Relaxed surfaces of Si5Fe5NiCo9 (P21)

Miller indices refer to the conventional cell with roughly a = 19.8 Å, b = 5.6 Å, c = 4.0 Å, beta = 91.7°. A slab's termination, or an adsorbate's site, needn't be the most stable one. Unless it was free, the lattice is the bulk crystal's, which may come from another functional.

A (100) slab (18 Co, 10 Fe, 2 Ni and 10 Si atoms, net moment 53.2 μB), relaxed in RPBE:
40
Lattice="4.0248 0 0 0 5.642 0 0 0 32.2983" pbc="T T F"
Fe 3.292 5.585 7.031
Si 3.292 2.835 7.092
Ni 1.279 1.432 7.188
Co 1.28 4.196 7.226
Si 1.279 0.006 9.079
Co 3.291 1.403 9.131
Fe 1.279 2.824 9.147
Co 3.292 4.245 9.14
Fe 3.29 0.001 11.126
Co 1.277 1.399 11.142
Si 3.29 2.818 11.118
Co 1.277 4.243 11.141
Si 1.275 0.003 13.14
Co 3.287 1.413 13.139
Fe 1.275 2.823 13.134
Co 3.287 4.232 13.138
Fe 3.285 0.001 15.145
Co 1.272 1.411 15.146
Si 3.285 2.823 15.144
Co 1.272 4.234 15.146
Si 1.271 0.002 17.154
Co 3.283 1.413 17.152
Fe 1.271 2.822 17.153
Co 3.283 4.232 17.152
Fe 3.281 0.002 19.164
Co 1.268 1.411 19.16
Si 3.281 2.824 19.159
Co 1.268 4.234 19.16
Co 3.278 1.422 21.157
Fe 1.266 2.822 21.172
Co 3.278 4.22 21.156
Si 1.266 5.639 21.18
Fe 3.276 0.003 23.151
Co 1.264 1.424 23.158
Si 3.276 2.827 23.219
Co 1.264 4.224 23.167
Co 3.276 1.375 25.072
Ni 3.276 4.253 25.11
Si 1.263 0.014 25.207
Fe 1.264 2.764 25.267

A (100) slab with H added as an adsorbate (36 Co, 20 Fe, 1 H, 4 Ni and 20 Si atoms, net moment 106.4 μB), relaxed in RPBE with the first 64 atoms held:
81
Lattice="4.0248 5.642 0 -4.0248 5.642 0 0 0 32.2983" pbc="T T F"
Si -0.733 2.835 5.842
Fe -0.733 5.585 5.781
Fe 3.292 5.585 5.781
Si -0.733 8.477 5.842
Ni -2.745 7.074 5.938
Ni 1.279 7.074 5.938
Co -2.745 4.196 5.976
Co 1.28 4.196 5.976
Si -2.746 5.648 7.829
Si 1.279 5.648 7.829
Co -0.734 1.403 7.881
Fe 1.279 2.824 7.897
Co -0.733 4.245 7.89
Co -0.734 7.045 7.881
Fe 1.279 8.466 7.897
Co -0.733 9.887 7.89
Si -0.735 2.818 9.868
Co -2.748 4.243 9.891
Co 1.277 4.243 9.891
Fe -0.735 5.643 9.876
Fe 3.29 5.643 9.876
Co -2.748 7.041 9.892
Co 1.277 7.041 9.892
Si -0.735 8.46 9.868
Co -0.738 1.413 11.889
Fe 1.275 2.823 11.884
Co -0.738 4.232 11.888
Si -2.75 5.645 11.89
Si 1.275 5.645 11.89
Co -0.738 7.055 11.889
Fe 1.275 8.465 11.884
Co -0.738 9.874 11.888
Si -0.74 2.823 13.894
Co -2.752 4.234 13.896
Co 1.272 4.234 13.896
Fe -0.74 5.643 13.895
Fe 3.285 5.643 13.895
Co -2.752 7.053 13.896
Co 1.272 7.053 13.896
Si -0.74 8.465 13.894
Co -0.742 1.413 15.902
Fe 1.271 2.822 15.903
Co -0.742 4.232 15.902
Si -2.754 5.644 15.904
Si 1.271 5.644 15.904
Co -0.742 7.055 15.902
Fe 1.271 8.464 15.903
Co -0.742 9.874 15.902
Si -0.744 2.824 17.909
Co -2.756 4.234 17.91
Co 1.268 4.234 17.91
Fe -0.744 5.644 17.914
Fe 3.281 5.644 17.914
Co -2.756 7.053 17.91
Co 1.268 7.053 17.91
Si -0.744 8.466 17.909
Co -0.747 1.422 19.907
Fe 1.266 2.822 19.922
Co -0.747 4.22 19.906
Si -2.759 5.639 19.93
Si 1.266 5.639 19.93
Co -0.747 7.064 19.907
Fe 1.266 8.464 19.922
Co -0.747 9.862 19.906
Co -2.759 4.22 21.923
Co 1.266 4.22 21.923
Fe 3.278 5.633 21.909
Fe -0.746 5.651 21.903
Co -2.754 7.073 21.913
Co 1.261 7.073 21.913
Si -0.747 8.474 21.922
Si -0.747 2.829 21.966
Co -0.746 1.38 23.809
Co -0.747 7.069 23.815
Ni -0.747 4.255 23.853
Si -2.752 5.661 23.935
Si 1.26 5.66 23.935
Ni -0.747 9.869 23.877
Fe 1.249 2.753 24.063
Fe 1.283 8.395 24.063
H -0.727 8.436 24.872

A (100) slab with OH added as an adsorbate (36 Co, 20 Fe, 1 H, 4 Ni, 1 O and 20 Si atoms, net moment 106.8 μB), relaxed in RPBE with the first 64 atoms held:
82
Lattice="4.0248 5.642 0 -4.0248 5.642 0 0 0 32.2983" pbc="T T F"
Si -0.733 2.835 5.842
Fe -0.733 5.585 5.781
Fe 3.292 5.585 5.781
Si -0.733 8.477 5.842
Ni -2.745 7.074 5.938
Ni 1.279 7.074 5.938
Co -2.745 4.196 5.976
Co 1.28 4.196 5.976
Si -2.746 5.648 7.829
Si 1.279 5.648 7.829
Co -0.734 1.403 7.881
Fe 1.279 2.824 7.897
Co -0.733 4.245 7.89
Co -0.734 7.045 7.881
Fe 1.279 8.466 7.897
Co -0.733 9.887 7.89
Si -0.735 2.818 9.868
Co -2.748 4.243 9.891
Co 1.277 4.243 9.891
Fe -0.735 5.643 9.876
Fe 3.29 5.643 9.876
Co -2.748 7.041 9.892
Co 1.277 7.041 9.892
Si -0.735 8.46 9.868
Co -0.738 1.413 11.889
Fe 1.275 2.823 11.884
Co -0.738 4.232 11.888
Si -2.75 5.645 11.89
Si 1.275 5.645 11.89
Co -0.738 7.055 11.889
Fe 1.275 8.465 11.884
Co -0.738 9.874 11.888
Si -0.74 2.823 13.894
Co -2.752 4.234 13.896
Co 1.272 4.234 13.896
Fe -0.74 5.643 13.895
Fe 3.285 5.643 13.895
Co -2.752 7.053 13.896
Co 1.272 7.053 13.896
Si -0.74 8.465 13.894
Co -0.742 1.413 15.902
Fe 1.271 2.822 15.903
Co -0.742 4.232 15.902
Si -2.754 5.644 15.904
Si 1.271 5.644 15.904
Co -0.742 7.055 15.902
Fe 1.271 8.464 15.903
Co -0.742 9.874 15.902
Si -0.744 2.824 17.909
Co -2.756 4.234 17.91
Co 1.268 4.234 17.91
Fe -0.744 5.644 17.914
Fe 3.281 5.644 17.914
Co -2.756 7.053 17.91
Co 1.268 7.053 17.91
Si -0.744 8.466 17.909
Co -0.747 1.422 19.907
Fe 1.266 2.822 19.922
Co -0.747 4.22 19.906
Si -2.759 5.639 19.93
Si 1.266 5.639 19.93
Co -0.747 7.064 19.907
Fe 1.266 8.464 19.922
Co -0.747 9.862 19.906
Co -2.76 4.207 21.885
Co 1.264 4.22 21.932
Fe -0.75 5.665 21.929
Fe 3.274 5.658 21.874
Co -2.751 7.075 21.936
Co 1.247 7.068 21.916
Si -0.73 2.828 21.964
Si -0.761 8.455 21.96
Co -0.73 1.366 23.806
Ni -0.752 9.924 23.794
Ni -0.731 4.244 23.853
Si -2.778 5.562 23.874
Si 1.264 5.671 23.937
Co -0.73 7.064 23.918
Fe 1.302 8.42 23.983
Fe 1.253 2.79 24.16
O -1.667 7.763 25.642
H -1.139 8.448 26.088

A (100) slab with OH added as an adsorbate (36 Co, 20 Fe, 1 H, 4 Ni, 1 O and 20 Si atoms, net moment 106.3 μB), relaxed in RPBE with the first 64 atoms held:
82
Lattice="4.0248 5.642 0 -4.0248 5.642 0 0 0 32.2983" pbc="T T F"
Si -0.733 2.835 5.842
Fe -0.733 5.585 5.781
Fe 3.292 5.585 5.781
Si -0.733 8.477 5.842
Ni -2.745 7.074 5.938
Ni 1.279 7.074 5.938
Co -2.745 4.196 5.976
Co 1.28 4.196 5.976
Si -2.746 5.648 7.829
Si 1.279 5.648 7.829
Co -0.734 1.403 7.881
Fe 1.279 2.824 7.897
Co -0.733 4.245 7.89
Co -0.734 7.045 7.881
Fe 1.279 8.466 7.897
Co -0.733 9.887 7.89
Si -0.735 2.818 9.868
Co -2.748 4.243 9.891
Co 1.277 4.243 9.891
Fe -0.735 5.643 9.876
Fe 3.29 5.643 9.876
Co -2.748 7.041 9.892
Co 1.277 7.041 9.892
Si -0.735 8.46 9.868
Co -0.738 1.413 11.889
Fe 1.275 2.823 11.884
Co -0.738 4.232 11.888
Si -2.75 5.645 11.89
Si 1.275 5.645 11.89
Co -0.738 7.055 11.889
Fe 1.275 8.465 11.884
Co -0.738 9.874 11.888
Si -0.74 2.823 13.894
Co -2.752 4.234 13.896
Co 1.272 4.234 13.896
Fe -0.74 5.643 13.895
Fe 3.285 5.643 13.895
Co -2.752 7.053 13.896
Co 1.272 7.053 13.896
Si -0.74 8.465 13.894
Co -0.742 1.413 15.902
Fe 1.271 2.822 15.903
Co -0.742 4.232 15.902
Si -2.754 5.644 15.904
Si 1.271 5.644 15.904
Co -0.742 7.055 15.902
Fe 1.271 8.464 15.903
Co -0.742 9.874 15.902
Si -0.744 2.824 17.909
Co -2.756 4.234 17.91
Co 1.268 4.234 17.91
Fe -0.744 5.644 17.914
Fe 3.281 5.644 17.914
Co -2.756 7.053 17.91
Co 1.268 7.053 17.91
Si -0.744 8.466 17.909
Co -0.747 1.422 19.907
Fe 1.266 2.822 19.922
Co -0.747 4.22 19.906
Si -2.759 5.639 19.93
Si 1.266 5.639 19.93
Co -0.747 7.064 19.907
Fe 1.266 8.464 19.922
Co -0.747 9.862 19.906
Si -0.748 2.834 21.927
Co -2.774 4.211 21.94
Co 1.285 4.211 21.934
Fe -0.745 5.619 21.892
Fe 3.28 5.657 21.908
Co -2.738 7.075 21.913
Co 1.25 7.074 21.917
Si -0.743 8.481 21.979
Co -0.737 1.479 23.794
Ni -0.742 4.188 23.849
Co -0.743 6.899 23.802
Si -2.749 5.682 23.92
Si 1.27 5.666 23.918
Ni -0.742 10.117 23.933
Fe 1.322 2.767 24.053
Fe 1.22 8.401 24.075
O -0.612 8.449 25.222
H -0.595 8.381 26.192

A (100) slab with OH added as an adsorbate (36 Co, 20 Fe, 1 H, 4 Ni, 1 O and 20 Si atoms, net moment 106.6 μB), relaxed in RPBE with the first 64 atoms held:
82
Lattice="4.0248 5.642 0 -4.0248 5.642 0 0 0 32.2983" pbc="T T F"
Si -0.733 2.835 5.842
Fe -0.733 5.585 5.781
Fe 3.292 5.585 5.781
Si -0.733 8.477 5.842
Ni -2.745 7.074 5.938
Ni 1.279 7.074 5.938
Co -2.745 4.196 5.976
Co 1.28 4.196 5.976
Si -2.746 5.648 7.829
Si 1.279 5.648 7.829
Co -0.734 1.403 7.881
Fe 1.279 2.824 7.897
Co -0.733 4.245 7.89
Co -0.734 7.045 7.881
Fe 1.279 8.466 7.897
Co -0.733 9.887 7.89
Si -0.735 2.818 9.868
Co -2.748 4.243 9.891
Co 1.277 4.243 9.891
Fe -0.735 5.643 9.876
Fe 3.29 5.643 9.876
Co -2.748 7.041 9.892
Co 1.277 7.041 9.892
Si -0.735 8.46 9.868
Co -0.738 1.413 11.889
Fe 1.275 2.823 11.884
Co -0.738 4.232 11.888
Si -2.75 5.645 11.89
Si 1.275 5.645 11.89
Co -0.738 7.055 11.889
Fe 1.275 8.465 11.884
Co -0.738 9.874 11.888
Si -0.74 2.823 13.894
Co -2.752 4.234 13.896
Co 1.272 4.234 13.896
Fe -0.74 5.643 13.895
Fe 3.285 5.643 13.895
Co -2.752 7.053 13.896
Co 1.272 7.053 13.896
Si -0.74 8.465 13.894
Co -0.742 1.413 15.902
Fe 1.271 2.822 15.903
Co -0.742 4.232 15.902
Si -2.754 5.644 15.904
Si 1.271 5.644 15.904
Co -0.742 7.055 15.902
Fe 1.271 8.464 15.903
Co -0.742 9.874 15.902
Si -0.744 2.824 17.909
Co -2.756 4.234 17.91
Co 1.268 4.234 17.91
Fe -0.744 5.644 17.914
Fe 3.281 5.644 17.914
Co -2.756 7.053 17.91
Co 1.268 7.053 17.91
Si -0.744 8.466 17.909
Co -0.747 1.422 19.907
Fe 1.266 2.822 19.922
Co -0.747 4.22 19.906
Si -2.759 5.639 19.93
Si 1.266 5.639 19.93
Co -0.747 7.064 19.907
Fe 1.266 8.464 19.922
Co -0.747 9.862 19.906
Co -2.748 4.217 21.925
Co 1.263 4.215 21.95
Fe -0.745 5.614 21.934
Fe 3.284 5.64 21.883
Co -2.756 7.067 21.915
Co 1.263 7.08 21.877
Si -0.732 2.842 21.954
Si -0.764 8.466 21.963
Co -0.765 1.365 23.765
Co -0.766 7.024 23.809
Ni -0.782 9.904 23.846
Si -2.782 5.642 23.93
Si 1.27 5.74 23.878
Ni -0.794 4.229 23.964
Fe 1.211 8.39 23.986
Fe 1.256 2.702 24.156
O 0.197 3.437 25.627
H -0.325 2.799 26.144

A (100) slab (36 Co, 20 Fe, 4 Ni and 20 Si atoms, net moment 106.6 μB), relaxed in RPBE with the first 64 atoms held:
80
Lattice="4.0248 5.642 0 -4.0248 5.642 0 0 0 32.2983" pbc="T T F"
Si -0.733 2.835 5.842
Fe -0.733 5.585 5.781
Fe 3.292 5.585 5.781
Si -0.733 8.477 5.842
Ni -2.745 7.074 5.938
Ni 1.279 7.074 5.938
Co -2.745 4.196 5.976
Co 1.28 4.196 5.976
Si -2.746 5.648 7.829
Si 1.279 5.648 7.829
Co -0.734 1.403 7.881
Fe 1.279 2.824 7.897
Co -0.733 4.245 7.89
Co -0.734 7.045 7.881
Fe 1.279 8.466 7.897
Co -0.733 9.887 7.89
Si -0.735 2.818 9.868
Co -2.748 4.243 9.891
Co 1.277 4.243 9.891
Fe -0.735 5.643 9.876
Fe 3.29 5.643 9.876
Co -2.748 7.041 9.892
Co 1.277 7.041 9.892
Si -0.735 8.46 9.868
Co -0.738 1.413 11.889
Fe 1.275 2.823 11.884
Co -0.738 4.232 11.888
Si -2.75 5.645 11.89
Si 1.275 5.645 11.89
Co -0.738 7.055 11.889
Fe 1.275 8.465 11.884
Co -0.738 9.874 11.888
Si -0.74 2.823 13.894
Co -2.752 4.234 13.896
Co 1.272 4.234 13.896
Fe -0.74 5.643 13.895
Fe 3.285 5.643 13.895
Co -2.752 7.053 13.896
Co 1.272 7.053 13.896
Si -0.74 8.465 13.894
Co -0.742 1.413 15.902
Fe 1.271 2.822 15.903
Co -0.742 4.232 15.902
Si -2.754 5.644 15.904
Si 1.271 5.644 15.904
Co -0.742 7.055 15.902
Fe 1.271 8.464 15.903
Co -0.742 9.874 15.902
Si -0.744 2.824 17.909
Co -2.756 4.234 17.91
Co 1.268 4.234 17.91
Fe -0.744 5.644 17.914
Fe 3.281 5.644 17.914
Co -2.756 7.053 17.91
Co 1.268 7.053 17.91
Si -0.744 8.466 17.909
Co -0.747 1.422 19.907
Fe 1.266 2.822 19.922
Co -0.747 4.22 19.906
Si -2.759 5.639 19.93
Si 1.266 5.639 19.93
Co -0.747 7.064 19.907
Fe 1.266 8.464 19.922
Co -0.747 9.862 19.906
Co -2.757 4.227 21.916
Co 1.269 4.226 21.917
Fe -0.744 5.648 21.901
Fe 3.281 5.649 21.899
Co -2.756 7.068 21.908
Co 1.268 7.068 21.908
Si -0.745 2.829 21.969
Si -0.744 8.471 21.969
Co -0.744 1.378 23.823
Co -0.74 7.019 23.822
Ni -0.743 4.254 23.86
Ni -0.74 9.9 23.858
Fe 1.27 2.769 24.018
Si -2.754 5.659 23.955
Si 1.27 5.658 23.954
Fe 1.27 8.411 24.013
